Relaxed structures from a DFT study of these cases:
- a Ge dangling bond (backed by two Ge and one O) with added F near the interface of Al2O3 on Ge(001)
- a Ge dangling bond (backed by two Ge and one O) near the interface of Al2O3 on Ge(001)

They can include metastable forms and reference structures, such as a clean host or a free molecule. Learned potentials proposed many of the starting structures, and made any amorphous part.

A periodic cell (Al52FGe96H4O90, charge +1), relaxed in r2SCAN:
243
Lattice="11.3521 0 0 0 11.3521 0 0.9681 0.4424 29.8057" pbc="T T T"
O 8.509 8.733 0.08
Ge 4.975 10.584 0.351
Ge 2.053 1.946 0.507
Ge 4.388 4.217 0.474
Ge 7.474 1.408 0.666
Ge 10.573 4.853 0.68
Ge 1.06 6.511 0.789
Ge 7.439 7.428 0.806
Ge 9.869 9.692 0.861
Ge 3.351 0.318 1.878
Ge 5.964 2.914 1.901
Ge 0.266 3.005 1.874
Ge 3.055 5.713 1.947
Ge 5.748 8.773 1.874
Ge 0.229 8.447 2.048
Ge 8.827 5.822 2.057
Ge 8.756 0.042 2.172
Ge 1.746 10.108 3.181
Ge 7.328 4.39 3.348
Ge 4.444 7.244 3.304
Ge 10.271 1.531 3.371
Ge 1.734 4.258 3.427
Ge 7.231 9.986 3.437
Ge 4.625 1.588 3.495
Ge 10.16 7.199 3.574
Ge 5.907 5.832 4.75
Ge 3.079 8.695 4.737
Ge 0.357 0.1 4.754
Ge 8.791 2.954 4.762
Ge 0.286 5.697 4.817
Ge 8.638 8.596 4.832
Ge 5.976 0.121 4.894
Ge 3.134 2.918 4.896
Ge 10.092 10.07 6.072
Ge 10.206 4.332 6.24
Ge 4.543 4.41 6.237
Ge 1.727 7.173 6.157
Ge 4.527 10.042 6.241
Ge 1.716 1.492 6.294
Ge 7.427 1.547 6.27
Ge 7.313 7.17 6.28
Ge 11.267 8.322 7.305
Ge 6.005 3.013 7.649
Ge 8.768 5.735 7.65
Ge 8.858 0.124 7.682
Ge 3.265 0.201 7.687
Ge 0.286 2.948 7.67
Ge 3.13 5.816 7.667
Ge 5.947 8.65 7.671
F 0.694 9.754 8.291
Ge 10.271 1.543 9.119
Ge 4.639 1.62 9.118
Ge 1.711 4.384 9.087
Ge 7.412 4.36 9.101
Ge 10.139 7.137 9.118
Ge 4.554 7.229 9.075
Ge 7.389 10.073 9.082
Ge 2.064 10.418 9.443
Ge 6.039 0.178 10.543
Ge 3.122 2.965 10.527
Ge 8.826 2.951 10.528
Ge 6.011 5.832 10.461
Ge 11.662 5.803 10.533
Ge 8.801 8.666 10.516
Ge 3.16 8.586 10.556
Ge 0.359 0.28 10.655
Ge 4.586 4.42 11.833
Ge 4.541 10.11 11.896
Ge 10.259 10.119 11.889
Ge 7.458 1.572 12.027
Ge 10.255 4.356 11.953
Ge 7.365 7.237 11.951
Ge 1.684 7.269 11.994
Ge 1.73 1.636 12.119
Ge 5.95 3.053 13.316
Ge 3.189 5.795 13.266
Ge 8.831 5.796 13.321
Ge 5.898 8.694 13.323
Ge 11.633 8.78 13.372
Ge 3.16 11.456 13.424
Ge 8.977 11.527 13.422
Ge 11.561 2.942 13.526
Ge 7.385 10.109 14.618
Ge 4.679 1.505 14.748
Ge 1.831 4.359 14.684
Ge 10.204 7.311 14.69
Ge 7.463 4.34 14.778
Ge 4.483 7.234 14.763
Ge 1.65 10.173 14.931
Ge 10.134 1.647 15.172
Ge 11.78 5.908 15.858
Ge 6.475 0.502 16.002
Ge 6.271 6.074 15.991
Ge 8.574 8.582 16.038
Ge 3.128 2.803 16.117
Ge 2.779 8.379 16.169
Ge 7.93 2.498 16.39
Ge 0.578 0.46 16.581
O 7.484 7.244 16.668
O 1.496 7.094 16.846
H 11.045 5.21 17.014
O 1.781 1.924 17.09
O 6.386 3.151 17.373
O 9.115 9.512 17.384
H 5.974 11.551 17.404
O 3.59 9.155 17.468
O 3.599 3.557 17.654
O 5.784 5.861 17.716
O 8.711 2.336 18.062
O 11.723 11.004 18.087
O 6.481 9.156 18.188
Al 5.255 4.238 18.404
Al 1.844 3.159 18.581
Al 1.008 6.769 18.616
Al 6.602 7.356 18.557
Al 4.79 9.186 18.693
O 1.702 5.097 18.81
Al 7.055 2.417 18.988
O 11.413 3.068 18.981
Al 8.36 9.375 18.994
O 5.786 1.274 19.206
O 1.29 8.338 19.212
O 10.761 6.213 19.336
O 8.147 7.58 19.39
Al 11.707 9.787 19.396
Al 9.873 2.223 19.545
O 5.061 7.684 19.576
O 6.609 3.958 19.728
O 4.37 4.782 19.832
O 10.07 9.167 19.837
O 4.46 10.402 19.928
Al 11.198 4.583 20.044
O 7.707 10.657 20.047
O 2.496 3.012 20.228
Al 6.025 11.298 20.223
Al 2.715 4.928 20.343
Al 9.792 7.438 20.335
O 8.109 1.89 20.353
O 10.264 0.695 20.552
O 9.77 3.738 20.69
O 1.36 10.706 20.7
Al 5.627 4.424 21.143
O 2.961 6.577 21.091
Al 3.097 10.48 21.09
O 1.064 4.969 21.287
Al 4.532 7.499 21.271
Al 8.546 11.661 21.355
Al 8.413 3.115 21.619
Al 11.615 0.443 21.658
O 5.658 6.124 21.699
O 11.171 7.38 21.726
O 8.778 6.97 21.816
Al 2.722 2.388 21.876
Al 1.402 6.617 21.936
O 3.449 0.654 22.021
O 3.513 8.992 22.001
O 6.266 11.528 21.995
O 4.568 3.296 22.064
O 6.244 8.51 22.11
O 0.961 1.898 22.325
O 7.26 4.203 22.344
Al 7.076 6.976 22.285
O 8.82 1.664 22.58
O 8.498 10.332 22.679
Al 4.907 0.602 23.067
Al 10.038 7.095 23.059
Al 6.76 9.865 23.114
O 11.263 10.884 23.156
O 2.574 3.248 23.5
O 1.722 6.701 23.599
Al 4.295 3.457 23.813
Al 3.851 9.064 23.756
O 5.11 10.376 23.872
O 7.397 6.431 23.953
Al 9.753 10.242 23.978
Al 0.895 2.686 24.053
Al 7.113 4.576 24.105
O 10.382 5.775 24.233
O 10 8.447 24.181
O 4.826 1.827 24.321
Al 8.862 1.824 24.294
O 10.289 2.885 24.442
O 4.44 7.596 24.38
O 5.306 4.767 24.525
O 7.37 2.751 24.587
O 2.581 10.004 24.638
Al 1.042 10.901 24.555
Al 12.13 5.911 24.727
O 7.137 9.112 24.839
O 9.017 11.558 25.008
O 1.313 1.221 25.054
O 0.873 4.227 25.188
Al 9.932 4.394 25.402
Al 4.903 6.335 25.427
Al 7.645 7.46 25.371
O 11.213 10.058 25.586
O 8.153 4.706 25.685
Al 10.723 8.243 25.941
Al 5.164 1.465 26.061
O 12.019 6.962 26.149
O 6.569 11.726 26.196
Al 7.295 3.235 26.342
Al 6.416 9.965 26.272
O 9.049 7.625 26.408
Al 3.24 10.126 26.36
O 3.719 0.558 26.458
O 6.338 6.877 26.467
O 2.766 3.072 26.652
O 3.775 5.863 26.71
Al 8.384 11.67 26.747
Al 2.119 1.419 26.754
O 5.639 2.982 26.831
O 8.496 2.14 26.945
Al 0.919 3.82 26.962
O 2.758 8.49 26.968
O 4.876 9.585 26.967
O 10.454 4.041 27.059
O 1.691 10.949 27.229
Al 2.152 6.81 27.263
O 7.907 9.948 27.333
Al 11.258 10.562 27.432
O 11.94 2.149 27.5
Al 3.487 4.321 27.592
O 9.978 11.732 27.589
O 10.71 8.895 27.661
Al 10.14 2.264 27.77
O 1.792 5.064 27.871
Al 8.979 8.65 27.935
Al 6.39 6.81 28.269
Al 3.888 8.6 28.433
H 5.483 10.614 28.784
O 6.229 5.175 28.872
O 8.004 7.429 28.884
O 2.623 1.331 28.986
O 2.562 7.3 28.97
Al 2.134 11.014 28.993
H 10.956 5.022 29.114
O 5.26 7.785 29.081
O 11.768 10.783 29.309
O 9.621 2.592 29.445
O 3.956 3.749 29.365
O 3.294 9.895 29.473
O 7.318 0.729 29.647

A periodic cell (Al52FGe96H4O90, charge +1), relaxed in r2SCAN:
243
Lattice="11.3521 0 0 0 11.3521 0 0.9681 0.4424 29.8057" pbc="T T T"
O 8.529 8.763 0.08
Ge 5.027 10.586 0.39
Ge 2.074 1.97 0.511
Ge 4.408 4.247 0.464
Ge 7.491 1.442 0.663
Ge 10.6 4.889 0.707
Ge 1.079 6.553 0.794
Ge 7.471 7.456 0.817
Ge 9.898 9.716 0.849
Ge 3.37 0.334 1.869
Ge 5.992 2.962 1.892
Ge 0.317 3.058 1.903
Ge 3.096 5.774 1.925
Ge 5.841 8.818 1.95
Ge 8.822 0.091 2.136
Ge 8.863 5.87 2.086
Ge 0.242 8.478 2.063
Ge 1.765 10.137 3.183
Ge 4.475 7.284 3.315
Ge 10.3 1.58 3.366
Ge 1.78 4.346 3.437
Ge 7.35 4.432 3.354
Ge 4.659 1.616 3.465
Ge 7.402 10.012 3.466
Ge 10.198 7.236 3.619
Ge 0.361 0.13 4.745
Ge 3.085 8.72 4.741
Ge 6.093 0.176 4.802
Ge 8.825 3.007 4.763
Ge 5.942 5.884 4.76
Ge 3.185 2.979 4.87
Ge 0.336 5.768 4.867
Ge 8.772 8.655 4.961
Ge 4.645 10.088 6.092
Ge 1.677 1.583 6.23
Ge 4.569 4.462 6.239
Ge 1.718 7.267 6.239
Ge 10.24 10.126 6.241
Ge 7.446 1.602 6.254
Ge 10.223 4.389 6.252
Ge 7.326 7.227 6.309
Ge 3.496 0.456 7.35
Ge 6.04 3.076 7.64
Ge 11.541 8.587 7.641
Ge 8.827 0.166 7.683
Ge 0.265 2.98 7.69
Ge 3.126 5.841 7.665
Ge 8.791 5.796 7.669
Ge 5.907 8.691 7.686
F 2.856 10.457 8.532
Ge 10.212 1.573 9.115
Ge 4.66 1.679 9.097
Ge 1.696 4.413 9.092
Ge 7.421 4.415 9.111
Ge 10.159 7.191 9.126
Ge 4.494 7.261 9.103
Ge 7.377 10.083 9.085
Ge 1.355 9.706 9.44
Ge 3.081 2.947 10.501
Ge 8.777 2.957 10.541
Ge 5.964 5.84 10.461
Ge 8.752 8.641 10.534
Ge 5.982 11.506 10.524
Ge 11.601 0.181 10.566
Ge 11.617 5.79 10.557
Ge 3.047 8.484 10.669
Ge 4.552 4.385 11.824
Ge 4.465 10.075 11.866
Ge 10.183 10.086 11.926
Ge 1.699 1.52 12.022
Ge 7.411 1.539 12.018
Ge 10.223 4.323 11.963
Ge 7.324 7.209 11.964
Ge 1.646 7.146 12.105
Ge 5.922 3.027 13.307
Ge 3.167 5.694 13.331
Ge 8.803 5.77 13.331
Ge 5.836 8.666 13.301
Ge 11.594 8.741 13.389
Ge 3.124 11.416 13.415
Ge 8.907 11.494 13.449
Ge 11.536 2.846 13.464
Ge 7.312 10.071 14.629
Ge 4.64 1.482 14.732
Ge 1.772 4.26 14.693
Ge 10.161 7.284 14.709
Ge 7.426 4.315 14.778
Ge 4.453 7.199 14.764
Ge 1.615 10.141 14.935
Ge 10.105 1.616 15.162
Ge 11.738 5.858 15.854
Ge 6.425 0.479 16.007
Ge 6.241 6.051 15.995
Ge 8.532 8.561 16.043
Ge 3.094 2.753 16.126
Ge 2.751 8.344 16.165
Ge 7.896 2.473 16.388
Ge 0.548 0.43 16.583
O 7.457 7.215 16.682
O 1.473 7.043 16.831
H 11.009 5.178 17.023
O 1.763 1.871 17.112
O 6.358 3.13 17.373
O 9.086 9.499 17.377
H 5.906 11.552 17.409
O 3.57 9.121 17.46
O 3.569 3.528 17.654
O 5.75 5.84 17.718
O 8.689 2.32 18.056
O 11.686 10.979 18.088
O 6.461 9.141 18.183
Al 5.229 4.216 18.403
Al 1.827 3.134 18.585
Al 0.984 6.746 18.604
Al 6.582 7.339 18.554
Al 4.77 9.169 18.686
O 1.677 5.075 18.813
Al 7.037 2.404 18.988
O 11.397 3.049 18.979
Al 8.341 9.361 18.992
O 5.768 1.263 19.209
O 1.269 8.318 19.192
O 10.74 6.197 19.333
O 8.126 7.567 19.39
Al 11.688 9.766 19.394
Al 9.855 2.21 19.54
O 5.045 7.671 19.574
O 6.591 3.948 19.724
O 4.351 4.767 19.832
O 10.051 9.15 19.833
O 4.443 10.389 19.92
Al 11.187 4.569 20.04
O 7.694 10.646 20.043
O 2.481 2.998 20.23
Al 6.01 11.282 20.219
Al 2.697 4.915 20.342
Al 9.773 7.423 20.33
O 8.094 1.881 20.351
O 10.249 0.685 20.55
O 9.756 3.728 20.684
O 1.347 10.691 20.694
Al 5.614 4.417 21.139
O 2.945 6.567 21.083
Al 3.086 10.47 21.087
O 1.048 4.96 21.289
Al 4.516 7.489 21.267
Al 8.53 11.654 21.352
Al 8.4 3.109 21.616
Al 11.605 0.435 21.65
O 5.644 6.117 21.697
O 11.159 7.376 21.717
O 8.767 6.962 21.817
Al 2.716 2.377 21.876
Al 1.388 6.611 21.929
O 3.441 0.643 22.019
O 3.505 8.983 21.999
O 6.259 11.52 21.99
O 4.562 3.285 22.061
O 6.237 8.506 22.107
O 0.954 1.89 22.32
O 7.251 4.202 22.341
Al 7.064 6.97 22.282
O 8.809 1.66 22.578
O 8.492 10.328 22.676
Al 4.903 0.597 23.064
Al 10.031 7.096 23.055
Al 6.754 9.859 23.112
O 11.259 10.879 23.151
O 2.568 3.244 23.494
O 1.715 6.708 23.59
Al 4.29 3.455 23.81
Al 3.848 9.06 23.752
O 5.107 10.372 23.869
Al 0.887 2.689 24.044
O 7.388 6.432 23.953
Al 9.748 10.241 23.971
Al 7.109 4.575 24.102
O 10.381 5.78 24.231
O 9.996 8.448 24.178
O 4.827 1.826 24.315
Al 8.861 1.826 24.29
O 10.289 2.888 24.434
O 4.439 7.594 24.378
O 5.302 4.765 24.523
Al 1.042 10.902 24.547
O 7.371 2.754 24.585
O 2.583 10.01 24.631
Al 12.129 5.917 24.722
O 7.14 9.115 24.837
O 1.313 1.224 25.041
O 9.024 11.56 25.003
O 0.874 4.233 25.18
Al 9.934 4.398 25.396
Al 4.908 6.338 25.427
Al 7.649 7.462 25.368
O 11.219 10.058 25.583
O 8.155 4.71 25.68
Al 10.726 8.247 25.938
Al 5.175 1.471 26.056
O 12.023 6.969 26.144
O 6.578 11.731 26.19
Al 7.303 3.24 26.341
Al 6.423 9.972 26.27
O 9.05 7.63 26.41
Al 3.248 10.138 26.351
O 3.726 0.57 26.452
O 6.344 6.885 26.467
O 2.773 3.085 26.642
Al 2.124 1.431 26.73
O 3.78 5.874 26.712
Al 8.396 11.675 26.742
O 5.648 2.985 26.83
O 8.508 2.144 26.935
Al 0.922 3.833 26.955
O 2.767 8.5 26.957
O 4.884 9.597 26.967
O 10.459 4.051 27.052
O 1.702 10.965 27.216
Al 2.156 6.823 27.26
O 7.915 9.957 27.33
Al 11.272 10.566 27.426
O 11.948 2.159 27.483
Al 3.488 4.332 27.59
O 9.99 11.738 27.584
O 10.718 8.9 27.658
Al 10.151 2.272 27.76
O 1.795 5.074 27.868
Al 8.987 8.661 27.934
Al 6.404 6.826 28.269
Al 3.898 8.615 28.422
H 5.552 10.549 28.84
O 6.259 5.187 28.863
O 8.013 7.456 28.898
O 2.622 1.36 28.996
O 2.556 7.328 28.964
Al 2.155 11.037 28.979
H 10.976 5.051 29.146
O 5.259 7.785 29.077
O 11.793 10.783 29.29
O 9.634 2.616 29.431
O 3.973 3.773 29.361
O 3.315 9.918 29.458
O 7.329 0.764 29.654

A periodic cell (Al52FGe96H4O90, charge -1), relaxed in r2SCAN:
243
Lattice="11.3521 0 0 0 11.3521 0 0.9681 0.4424 29.8057" pbc="T T T"
O 8.525 8.741 0.056
Ge 5.024 10.589 0.397
Ge 2.055 1.965 0.497
Ge 4.396 4.234 0.472
Ge 7.474 1.431 0.671
Ge 10.581 4.921 0.683
Ge 1.075 6.559 0.795
Ge 7.458 7.446 0.82
Ge 9.874 9.707 0.863
Ge 3.363 0.338 1.869
Ge 5.982 2.95 1.908
Ge 0.279 3.071 1.851
Ge 3.072 5.751 1.936
Ge 5.834 8.812 1.952
Ge 8.847 5.861 2.092
Ge 0.245 8.487 2.062
Ge 8.769 0.066 2.165
Ge 1.767 10.147 3.189
Ge 10.267 1.608 3.31
Ge 4.473 7.264 3.303
Ge 1.742 4.312 3.434
Ge 7.336 4.426 3.369
Ge 4.639 1.609 3.49
Ge 7.338 10 3.529
Ge 10.189 7.243 3.609
Ge 0.389 0.245 4.669
Ge 3.104 8.7 4.726
Ge 8.796 2.981 4.765
Ge 5.942 5.887 4.77
Ge 5.986 0.134 4.896
Ge 3.161 2.972 4.883
Ge 0.298 5.744 4.858
Ge 8.789 8.663 4.973
Ge 10.271 10.256 6.103
Ge 4.561 4.442 6.243
Ge 1.737 7.229 6.183
Ge 4.525 10.058 6.237
Ge 1.742 1.544 6.271
Ge 7.406 1.566 6.274
Ge 10.206 4.35 6.252
Ge 7.354 7.212 6.312
Ge 0.496 8.942 7.391
Ge 3.162 0.131 7.681
Ge 8.857 0.167 7.681
Ge 0.285 2.96 7.669
Ge 5.927 2.96 7.665
Ge 8.751 5.72 7.659
Ge 3.138 5.842 7.667
Ge 5.941 8.665 7.683
F 10.522 8.158 8.328
Ge 4.546 1.541 9.107
Ge 10.237 1.578 9.128
Ge 7.353 4.324 9.079
Ge 1.714 4.394 9.084
Ge 4.544 7.243 9.103
Ge 1.754 10.108 9.102
Ge 7.4 10.077 9.087
Ge 9.563 6.564 9.776
Ge 6.024 0.171 10.522
Ge 3.084 2.931 10.505
Ge 8.803 2.983 10.543
Ge 5.992 5.817 10.472
Ge 3.102 8.637 10.504
Ge 11.657 11.49 10.505
Ge 0.343 5.787 10.569
Ge 8.686 8.656 10.619
Ge 4.549 4.392 11.818
Ge 4.516 10.085 11.871
Ge 10.212 10.101 11.893
Ge 1.672 1.517 12.021
Ge 7.441 1.564 12.018
Ge 10.294 4.314 11.985
Ge 7.262 7.233 12.034
Ge 1.7 7.274 11.997
Ge 5.942 3.055 13.306
Ge 3.177 5.775 13.269
Ge 8.822 5.781 13.291
Ge 5.796 8.677 13.372
Ge 11.623 8.774 13.361
Ge 3.15 11.442 13.384
Ge 8.945 11.508 13.424
Ge 11.544 2.816 13.515
Ge 1.798 4.305 14.649
Ge 7.334 10.093 14.616
Ge 4.66 1.505 14.721
Ge 10.182 7.302 14.671
Ge 7.472 4.327 14.775
Ge 4.446 7.186 14.803
Ge 1.655 10.162 14.917
Ge 10.132 1.569 15.193
Ge 11.747 5.877 15.829
Ge 6.459 0.514 15.985
Ge 6.28 6.06 15.991
Ge 8.563 8.583 16.026
Ge 3.121 2.804 16.105
Ge 2.763 8.358 16.17
Ge 7.971 2.473 16.369
Ge 0.595 0.426 16.584
O 7.478 7.245 16.694
O 1.455 7.071 16.839
H 11.023 5.186 16.999
O 1.788 1.912 17.104
O 6.39 3.143 17.389
O 9.116 9.497 17.385
H 5.932 11.529 17.368
O 3.563 9.126 17.492
O 3.595 3.553 17.657
O 5.79 5.85 17.726
O 8.719 2.329 18.075
O 11.748 10.978 18.104
O 6.482 9.161 18.2
Al 5.262 4.225 18.395
Al 6.611 7.351 18.535
Al 1.857 3.141 18.57
Al 0.987 6.751 18.592
Al 4.787 9.177 18.688
O 1.69 5.086 18.819
Al 7.059 2.417 18.979
O 11.425 3.052 18.991
Al 8.357 9.372 18.986
O 5.778 1.293 19.245
O 1.282 8.302 19.235
O 10.749 6.199 19.337
O 8.143 7.579 19.399
Al 11.714 9.764 19.397
Al 9.876 2.218 19.537
O 5.068 7.678 19.576
O 6.629 3.959 19.743
O 4.377 4.771 19.832
O 10.072 9.16 19.842
O 4.465 10.395 19.93
Al 11.211 4.572 20.036
O 7.715 10.655 20.049
O 2.502 3.007 20.23
Al 6.031 11.294 20.219
Al 2.719 4.921 20.335
Al 9.788 7.431 20.327
O 8.113 1.881 20.355
O 10.271 0.693 20.558
O 9.778 3.734 20.689
O 1.368 10.691 20.709
Al 5.632 4.422 21.137
O 2.971 6.565 21.094
Al 3.106 10.473 21.089
O 1.068 4.964 21.291
Al 4.536 7.491 21.263
Al 8.555 11.664 21.35
Al 8.411 3.117 21.606
Al 11.626 0.439 21.654
O 5.66 6.12 21.705
O 11.174 7.379 21.724
O 8.783 6.965 21.818
Al 2.734 2.386 21.874
Al 1.405 6.616 21.924
O 3.457 0.65 22.022
O 3.522 8.986 22.002
O 6.273 11.515 21.999
O 4.582 3.291 22.067
O 6.255 8.509 22.112
O 0.975 1.893 22.327
O 7.273 4.21 22.349
Al 7.081 6.974 22.282
O 8.821 1.669 22.58
O 8.51 10.335 22.679
Al 4.916 0.597 23.066
Al 10.044 7.098 23.054
Al 6.769 9.868 23.109
O 11.273 10.89 23.159
O 2.586 3.247 23.499
O 1.724 6.708 23.589
Al 4.307 3.455 23.814
Al 3.858 9.063 23.757
O 5.117 10.373 23.872
O 7.403 6.436 23.954
Al 9.763 10.246 23.977
Al 0.907 2.688 24.052
Al 7.121 4.58 24.104
O 10.388 5.779 24.229
O 10.006 8.45 24.178
O 4.838 1.824 24.319
Al 8.87 1.83 24.291
O 10.3 2.888 24.436
O 4.446 7.593 24.377
O 5.314 4.768 24.526
O 7.378 2.756 24.583
O 2.59 10.015 24.632
Al 1.051 10.912 24.56
Al 12.136 5.918 24.72
O 7.149 9.116 24.836
O 9.028 11.563 25.004
O 1.324 1.231 25.059
O 0.882 4.234 25.18
Al 9.94 4.397 25.394
Al 4.912 6.339 25.431
Al 7.655 7.464 25.372
O 11.218 10.064 25.582
O 8.163 4.71 25.679
Al 10.727 8.251 25.939
Al 5.18 1.465 26.06
O 12.023 6.972 26.139
O 6.584 11.727 26.189
Al 7.308 3.239 26.339
Al 6.43 9.968 26.273
O 9.057 7.63 26.411
Al 3.249 10.14 26.357
O 3.729 0.57 26.456
O 6.349 6.878 26.463
O 2.771 3.089 26.652
O 3.776 5.873 26.705
Al 8.398 11.673 26.746
Al 2.133 1.434 26.772
O 5.658 2.978 26.823
O 8.514 2.144 26.927
O 2.765 8.499 26.947
O 4.885 9.59 26.946
Al 0.92 3.833 26.957
O 10.459 4.053 27.048
O 1.698 10.96 27.22
Al 2.153 6.827 27.261
O 7.924 9.951 27.327
Al 11.27 10.566 27.438
O 11.943 2.164 27.494
Al 3.477 4.342 27.603
O 9.991 11.738 27.583
O 10.725 8.898 27.653
Al 10.147 2.274 27.772
O 1.786 5.082 27.86
Al 8.994 8.656 27.952
Al 6.405 6.814 28.271
Al 3.893 8.606 28.419
O 6.239 5.178 28.858
O 8.011 7.44 28.889
H 5.547 10.546 28.85
O 2.623 1.35 28.963
O 2.563 7.324 28.957
Al 2.142 11.029 28.991
H 10.949 5.122 29.117
O 5.263 7.788 29.055
O 3.962 3.766 29.344
O 11.778 10.788 29.299
O 9.62 2.607 29.434
O 3.31 9.913 29.439
O 7.32 0.765 29.625
